Relaxed point defects in NaTl9Te6 (I4/m)

Each is one defect in a periodic cell, named by the atoms that it adds and removes. Nearby atoms may have rearranged, and its site needn't be the most stable one. Unless it was free, the lattice is the bulk crystal's, which may come from another functional.

One interstitial H atom (HNaTe6Tl9), relaxed in r2SCAN with the lattice free:
17
Lattice="-9.0102 0.0281 0.0115 0.0282 -8.9772 -0.0288 -4.4999 -4.4525 6.6979" pbc="T T T"
Na -9.002 -8.974 0.024
Te -3.016 -7.525 -0.004
Te -7.567 -5.963 0.034
Tl -4.505 -4.454 0.023
Te -1.423 -3.018 0.066
Te -6.004 -1.422 0.099
Tl -1.484 -5.621 2.028
Tl -3.122 -10.242 2.085
Tl -5.774 -7.637 2.103
Tl -7.558 -3.381 2.073
Te -9.041 -8.746 3.262
Te -4.515 -4.484 3.429
H -8.579 -10.312 3.646
Tl -5.62 -10.418 4.654
Tl -3.275 -7.53 4.702
Tl -7.617 -5.694 4.753
Tl -10.486 -3.31 4.754
